Relaxed surfaces of NiRuSbTe3 (P21)

Miller indices refer to the conventional cell with roughly a = 6.4 Å, b = 6.4 Å, c = 6.4 Å, beta = 90.3°. A slab's termination, or an adsorbate's site, needn't be the most stable one. Unless it was free, the lattice is the bulk crystal's, which may come from another functional.

A (001) slab with OH added as an adsorbate (HNi4ORu4Sb4Te12, net moment 1 μB), relaxed in r2SCAN with the first 12 atoms held:
26
Lattice="6.3484 0 0 0 6.4478 0 0 0 25.7983" pbc="T T F"
Te 2.319 0.875 5.944
Te 0.857 4.207 6.024
Ru 3.119 3.205 6.898
Ni 0.092 6.431 7.002
Te 5.535 2.354 7.409
Sb 3.991 5.636 7.553
Sb 2.432 2.361 9.188
Te 0.911 5.566 9.271
Ni 0.08 3.205 10.042
Ru 3.24 6.436 10.025
Te 5.604 0.823 10.813
Te 4.045 4.02 10.829
Te 2.478 0.784 12.481
Te 0.911 4.042 12.483
Ru 3.282 3.222 13.264
Ni 0.088 6.416 13.277
Te 5.601 2.332 14.018
Sb 4.051 5.592 14.162
Sb 2.511 2.467 15.697
Te 0.9 5.597 15.871
Ni 0.06 3.208 16.294
Ru 3.315 0.032 16.592
Te 5.686 0.994 17.353
Te 4.202 4.053 17.371
O 2.476 0.494 18.325
H 3.107 0.77 19.002

A (001) slab with OH added as an adsorbate (HNi4ORu4Sb4Te12, net moment 0.8 μB), relaxed in r2SCAN with the first 12 atoms held:
26
Lattice="6.3484 0 0 0 6.4478 0 0 0 25.7983" pbc="T T F"
Te 2.319 0.875 5.944
Te 0.857 4.207 6.024
Ru 3.119 3.205 6.898
Ni 0.092 6.431 7.002
Te 5.535 2.354 7.409
Sb 3.991 5.636 7.553
Sb 2.432 2.361 9.188
Te 0.911 5.566 9.271
Ni 0.08 3.205 10.042
Ru 3.24 6.436 10.025
Te 5.604 0.823 10.813
Te 4.045 4.02 10.829
Te 2.464 0.814 12.457
Te 0.921 4.062 12.47
Ni 0.086 0.004 13.318
Ru 3.272 3.224 13.276
Te 5.619 2.406 14.087
Sb 4.052 5.603 14.102
Sb 2.524 2.397 15.696
Te 0.877 5.619 15.739
Ni 0.092 3.165 16.378
Ru 3.275 6.397 16.378
Te 5.536 0.905 17.253
Te 4.043 4.068 17.382
O 0.95 3.567 17.995
H 0.855 2.851 18.633

A (001) slab with O2H added as an adsorbate (HNi4O2Ru4Sb4Te12, net moment 1 μB), relaxed in r2SCAN with the first 12 atoms held:
27
Lattice="6.3484 0 0 0 6.4478 0 0 0 25.7983" pbc="T T F"
Te 2.319 0.875 5.944
Te 0.857 4.207 6.024
Ru 3.119 3.205 6.898
Ni 0.092 6.431 7.002
Te 5.535 2.354 7.409
Sb 3.991 5.636 7.553
Sb 2.432 2.361 9.188
Te 0.911 5.566 9.271
Ni 0.08 3.205 10.042
Ru 3.24 6.436 10.025
Te 5.604 0.823 10.813
Te 4.045 4.02 10.829
Te 2.48 0.785 12.48
Te 0.914 4.042 12.482
Ru 3.282 3.22 13.27
Ni 0.091 6.415 13.27
Te 5.604 2.333 14.02
Sb 4.058 5.592 14.153
Sb 2.517 2.461 15.716
Te 0.909 5.596 15.851
Ni 0.059 3.206 16.297
Ru 3.331 0.022 16.589
Te 5.696 0.983 17.337
Te 4.198 4.054 17.393
O 2.486 0.433 18.304
O 3.347 0.683 19.432
H 2.684 0.925 20.095
